Relaxed structures from a DFT study of these cases:
- Fe on Ti's site in TiSi2 (Fddd)
- Fe on Si's site in TiSi2 (Fddd)

They can include metastable forms and reference structures, such as a clean host or a free molecule. Learned potentials proposed many of the starting structures, and made any amorphous part.

A periodic cell (FeSi128Ti63, net moment 1.7 μB), relaxed in r2SCAN:
192
Lattice="9.5576 8.2293 8.5228 -9.5576 -8.2293 8.5228 9.5576 -8.2293 -8.5228" pbc="T T T"
Si 8.365 -8.946 -6.395
Si 4.776 -11.006 -4.253
Si 7.169 -9.563 -4.262
Ti 4.781 -8.227 -4.265
Si 7.169 -6.889 -4.267
Si 4.786 -5.448 -4.265
Si 9.561 -5.432 -4.26
Ti 11.943 -4.127 -4.256
Si 3.582 -13.063 -2.124
Ti 3.572 -10.284 -2.116
Si 5.972 -8.946 -2.136
Si 3.587 -7.509 -2.138
Si 8.365 -7.503 -2.132
Ti 5.978 -6.172 -2.133
Ti 10.756 -6.166 -2.134
Si 3.589 -4.83 -2.135
Si 8.365 -4.833 -2.137
Si 13.144 -4.835 -2.123
Si 5.981 -3.391 -2.138
Si 10.752 -3.382 -2.135
Si 2.386 -13.661 -0.002
Ti 4.754 -12.322 0.016
Si 2.359 -11.009 0.05
Si 0.031 -9.565 0.05
Si 4.775 -9.568 -0.005
Ti 2.386 -8.217 -0.005
Ti 7.165 -8.225 -0.003
Si 0.003 -6.912 -0.002
Si 4.776 -6.883 -0.006
Si 9.559 -6.892 -0.002
Si 11.948 -5.454 0.001
Si 2.393 -5.444 -0.005
Si 7.169 -5.447 -0.002
Ti 0 -4.116 0
Ti 4.781 -4.111 -0.005
Ti 9.558 -4.114 -0.001
Si 2.39 -2.775 -0.001
Si 7.171 -2.777 -0.008
Si 11.952 -2.782 0
Si 4.778 -1.334 0
Si 9.553 -1.333 0
Si 14.334 -1.338 -0.008
Ti 7.166 0.002 0.004
Ti 11.946 0 -0.001
Ti 16.724 -0.004 -0.005
Ti -1.187 -14.397 2.128
Si 1.195 -13.084 2.131
Si -1.199 -11.638 2.109
Fe 1.195 -10.287 2.131
Ti 5.956 -10.287 2.131
Si 3.589 -8.936 2.109
Si 8.357 -8.948 2.128
Si 1.195 -7.489 2.131
Si 5.967 -7.507 2.129
Ti -1.187 -6.177 2.133
Ti 3.577 -6.177 2.128
Ti 8.36 -6.173 2.129
Si 1.195 -4.839 2.131
Si 5.971 -4.84 2.127
Si 10.752 -4.833 2.131
Si -1.193 -3.398 2.133
Si 3.582 -3.398 2.128
Si 8.363 -3.394 2.129
Si 13.142 -3.394 2.132
Ti 1.195 -2.057 2.131
Ti 5.975 -2.057 2.131
Ti 10.752 -2.057 2.131
Ti 15.529 -2.057 2.131
Si 3.582 -0.717 2.133
Si 8.363 -0.72 2.132
Si 13.142 -0.72 2.129
Si 1.195 0.724 2.131
Si 5.971 0.725 2.135
Si 10.752 0.719 2.131
Si 15.534 0.725 2.127
Ti 8.36 2.058 2.132
Si 3.589 -11.638 2.153
Si -1.199 -8.936 2.153
Ti -2.365 -12.322 4.245
Si 0.031 -11.009 4.212
Si 2.359 -9.565 4.212
Ti 4.754 -8.251 4.245
Si 4.775 -11.006 4.266
Si -2.385 -9.568 4.266
Si 7.167 -9.569 4.255
Ti -4.775 -8.225 4.264
Ti 0.004 -8.217 4.267
Si -2.386 -6.883 4.267
Si 2.386 -6.912 4.263
Si 7.16 -6.896 4.257
Si 4.778 -5.455 4.256
Si 9.557 -5.454 4.26
Si -4.78 -5.447 4.264
Si -0.003 -5.444 4.266
Ti -2.391 -4.111 4.266
Ti 2.389 -4.116 4.262
Ti 7.166 -4.117 4.258
Ti 11.946 -4.114 4.262
Si -0.001 -2.775 4.263
Si 4.778 -2.781 4.261
Si 9.553 -2.782 4.262
Si 2.39 -1.34 4.263
Si 7.171 -1.338 4.27
Si 11.952 -1.333 4.262
Ti 0 0.002 4.262
Ti 4.781 -0.004 4.266
Ti 9.558 0 4.262
Si 2.393 1.33 4.266
Si 7.169 1.332 4.264
Si 11.948 1.339 4.26
Si 4.776 2.769 4.267
Si 9.559 2.778 4.264
Ti 7.165 4.11 4.264
Ti -5.971 -10.285 6.39
Ti -1.182 -10.284 6.378
Ti 3.572 -10.289 6.378
Si 1.195 -8.962 6.387
Si 5.966 -8.953 6.385
Si -3.583 -8.946 6.397
Si -5.976 -7.503 6.393
Si -1.197 -7.509 6.399
Si 3.582 -7.511 6.386
Si 8.358 -7.514 6.388
Ti -3.588 -6.172 6.394
Ti 1.191 -6.178 6.388
Ti 5.969 -6.172 6.39
Ti 10.749 -6.166 6.396
Si -1.199 -4.83 6.397
Si 3.582 -4.841 6.391
Si 8.36 -4.835 6.385
Si -3.592 -3.391 6.399
Si 1.196 -3.395 6.394
Si 5.975 -3.397 6.387
Si 10.752 -3.382 6.397
Ti -1.197 -2.055 6.394
Ti 3.587 -2.059 6.394
Ti 8.375 -2.06 6.406
Si 1.194 -0.72 6.394
Si 5.981 -0.724 6.399
Si 10.752 -0.732 6.397
Si 3.589 0.715 6.397
Si 8.365 0.719 6.399
Ti 5.978 2.057 6.394
Ti 10.756 2.051 6.396
Si 8.365 3.389 6.393
Si 5.972 4.832 6.397
Si 10.751 4.834 6.39
Ti 8.36 6.17 6.39
Ti -7.169 -8.228 8.523
Si -4.78 -6.889 8.529
Si -0.001 -6.89 8.524
Si 4.778 -6.897 8.52
Si 9.554 -6.899 8.518
Si 2.388 -5.452 8.521
Si 7.171 -5.461 8.517
Si -2.397 -5.448 8.527
Ti -0.003 -4.113 8.525
Ti 4.782 -4.119 8.52
Ti 9.561 -4.127 8.518
Si -2.39 -2.775 8.529
Si 2.391 -2.779 8.524
Si 7.172 -2.776 8.518
Si -0.001 -1.335 8.524
Si 4.78 -1.34 8.529
Ti 2.392 -0.002 8.525
Ti 7.193 -0.021 8.539
Si 4.786 1.333 8.527
Si 7.169 2.774 8.529
Ti 4.781 4.112 8.527
Si 7.169 5.448 8.523
Si 9.557 6.89 8.521
Ti -5.981 -6.167 10.656
Ti 3.587 -6.171 10.652
Si -3.591 -4.837 10.655
Si 1.195 -4.835 10.654
Si 5.98 -4.837 10.652
Si -1.2 -3.396 10.656
Si 3.59 -3.396 10.651
Ti 1.195 -2.057 10.654
Ti 5.991 -2.057 10.654
Si 3.59 -0.719 10.656
Si 1.195 0.72 10.654
Si 5.98 0.722 10.655
Ti 3.587 2.056 10.655
Si 5.976 3.39 10.658
Ti 2.392 -4.113 12.782
Si -0.001 -2.779 12.783
Si 4.78 -2.775 12.778
Si 2.391 -1.335 12.783
Ti -0.003 -0.002 12.782
Si 2.388 1.337 12.786
Si 1.196 -0.72 14.913

A periodic cell (FeSi127Ti64, net moment 2.7 μB), relaxed in r2SCAN:
192
Lattice="9.5576 8.2293 8.5228 -9.5576 -8.2293 8.5228 9.5576 -8.2293 -8.5228" pbc="T T T"
Si 8.44 -8.9 -6.392
Ti 8.355 -6.179 -6.396
Si 4.781 -11.004 -4.265
Si 7.179 -9.561 -4.267
Ti 4.778 -8.229 -4.261
Si 7.167 -6.899 -4.251
Si 4.778 -5.453 -4.262
Si 9.577 -5.488 -4.267
Ti 7.168 -4.119 -4.262
Ti 9.537 -8.226 -4.195
Si 3.583 -13.062 -2.13
Ti 3.584 -10.289 -2.13
Si 5.972 -8.951 -2.128
Si 3.583 -7.509 -2.129
Si 8.351 -7.499 -2.101
Ti 5.969 -6.169 -2.127
Ti 10.748 -6.168 -2.11
Si 3.584 -4.833 -2.131
Si 8.364 -4.833 -2.132
Si 13.139 -4.832 -2.129
Si 5.975 -3.394 -2.128
Si 10.75 -3.396 -2.131
Ti 8.363 -2.059 -2.131
Si 0.044 -15.122 0.006
Si 2.37 -13.718 0.006
Ti 0.004 -12.341 0.003
Si 2.388 -11.01 -0.001
Si 0.003 -9.566 0.002
Si 4.776 -9.569 0.002
Ti 2.389 -8.231 0.001
Ti 7.162 -8.232 0.01
Si 0.002 -6.893 -0.001
Si 4.777 -6.897 0.002
Si 9.555 -6.891 0.012
Si 2.391 -5.453 0.001
Si 7.168 -5.45 0.002
Si 11.949 -5.449 0.006
Ti 0.002 -4.11 0.003
Ti 4.779 -4.115 0
Ti 9.555 -4.115 0.002
Si 2.398 -2.78 -0.01
Si 7.166 -2.774 0.003
Si 11.946 -2.776 -0.001
Si 0.028 -1.307 0.011
Si 4.768 -1.332 0.006
Si 9.557 -1.337 -0.001
Si 14.335 -1.338 -0.001
Ti 7.169 0 -0.001
Ti 11.946 0 0
Ti 16.724 -0.009 0
Si 1.195 -13.188 2.131
Si -1.185 -11.637 2.135
Si 3.574 -11.637 2.127
Ti 1.195 -10.298 2.131
Ti 5.972 -10.289 2.133
Si -1.192 -8.954 2.13
Si 3.582 -8.954 2.132
Si 8.362 -8.949 2.133
Si 1.195 -7.512 2.131
Si 5.972 -7.507 2.136
Ti -1.194 -6.176 2.13
Ti 3.583 -6.176 2.132
Ti 8.359 -6.171 2.134
Si 1.195 -4.849 2.131
Si 5.972 -4.834 2.13
Si 10.752 -4.831 2.131
Si -1.199 -3.382 2.134
Si 3.589 -3.382 2.128
Si 8.363 -3.395 2.132
Si 13.142 -3.395 2.13
Ti 1.195 -2.103 2.131
Ti 10.752 -2.054 2.131
Ti 5.966 -2.05 2.133
Ti 15.538 -2.05 2.128
Si 3.507 -0.671 2.13
Si 8.362 -0.72 2.131
Si 13.143 -0.72 2.13
Fe 1.195 0.607 2.131
Si 5.966 0.715 2.126
Si 10.752 0.72 2.131
Si 15.538 0.715 2.135
Ti 3.592 2.05 2.135
Ti 8.362 2.057 2.131
Ti 13.142 2.057 2.131
Ti 2.386 -12.341 4.259
Si 0.001 -11.01 4.262
Si 4.776 -11.009 4.259
Si -2.386 -9.569 4.26
Si 2.387 -9.566 4.259
Si 7.168 -9.566 4.264
Ti 0.001 -8.231 4.261
Ti 4.776 -8.229 4.263
Ti 9.553 -8.226 4.255
Si -2.388 -6.897 4.259
Si 2.388 -6.893 4.262
Si 7.169 -6.893 4.265
Si -4.779 -5.45 4.26
Si -0.002 -5.453 4.261
Si 4.777 -5.447 4.26
Si 9.556 -5.449 4.255
Ti -2.39 -4.115 4.262
Ti 2.387 -4.11 4.259
Ti 7.166 -4.113 4.261
Ti 11.949 -4.115 4.26
Si -0.009 -2.78 4.271
Si 4.778 -2.78 4.261
Si 9.558 -2.776 4.262
Si 2.361 -1.307 4.25
Si 7.17 -1.338 4.262
Si 11.947 -1.337 4.262
Ti 4.781 -0.009 4.261
Ti 9.558 0 4.262
Si 2.345 1.336 4.256
Si 7.166 1.338 4.26
Si 11.946 1.338 4.262
Si 4.771 2.768 4.268
Si 9.557 2.778 4.262
Ti 7.167 4.114 4.263
Ti -5.971 -10.283 6.384
Ti 3.583 -10.287 6.389
Si -3.583 -8.951 6.39
Si 1.195 -8.95 6.391
Si 5.973 -8.947 6.392
Si -5.962 -7.499 6.362
Si -1.193 -7.509 6.39
Si 3.585 -7.508 6.394
Si 8.375 -7.498 6.403
Ti -3.58 -6.169 6.388
Ti 1.195 -6.17 6.392
Ti 5.973 -6.17 6.391
Ti 10.756 -6.168 6.372
Si -1.194 -4.833 6.392
Si 3.582 -4.833 6.39
Si 8.366 -4.832 6.39
Si -3.586 -3.394 6.39
Si 1.195 -3.391 6.392
Si 5.973 -3.393 6.391
Si 10.754 -3.396 6.392
Ti -1.197 -2.053 6.4
Ti 3.581 -2.051 6.385
Ti 8.364 -2.057 6.395
Si 1.199 -0.714 6.417
Si 5.974 -0.718 6.392
Si 10.752 -0.721 6.393
Si 3.572 0.731 6.381
Si 8.362 0.722 6.39
Ti 5.974 2.059 6.393
Ti 10.752 2.059 6.392
Si 8.365 3.396 6.394
Si 5.974 4.836 6.393
Si 10.752 4.838 6.392
Ti 8.366 6.178 6.399
Ti -7.148 -8.226 8.457
Si -4.777 -6.899 8.513
Si 0.001 -6.892 8.522
Si 4.781 -6.891 8.524
Si -2.388 -5.453 8.524
Si 2.39 -5.451 8.523
Si 7.176 -5.462 8.517
Ti -4.779 -4.119 8.523
Ti 0.001 -4.113 8.523
Ti 4.78 -4.116 8.521
Si -2.391 -2.781 8.527
Si 2.392 -2.775 8.523
Si 7.171 -2.78 8.526
Si -0.001 -1.337 8.531
Si 4.779 -1.337 8.52
Ti 2.394 0.003 8.529
Ti 7.171 0 8.521
Si 4.778 1.336 8.519
Si 7.17 2.782 8.524
Ti 4.781 4.116 8.523
Si 7.169 5.45 8.523
Si 5.975 0.722 10.648
Si -3.584 -4.836 10.657
Si 1.195 -4.835 10.654
Si 5.973 -4.836 10.65
Si -1.196 -3.397 10.655
Si 3.585 -3.397 10.652
Ti 1.195 -2.059 10.654
Ti 5.975 -2.059 10.652
Si 3.585 -0.72 10.651
Si 1.195 0.717 10.654
Ti 3.588 2.059 10.651
Si 5.975 3.395 10.654
Ti 2.389 -4.113 12.784
Si -0.002 -2.775 12.784
Si 4.781 -2.781 12.78
Si 2.391 -1.337 12.776
Ti 4.785 -0.003 12.774
Si 2.392 1.338 12.772
Si 1.19 -0.714 14.89
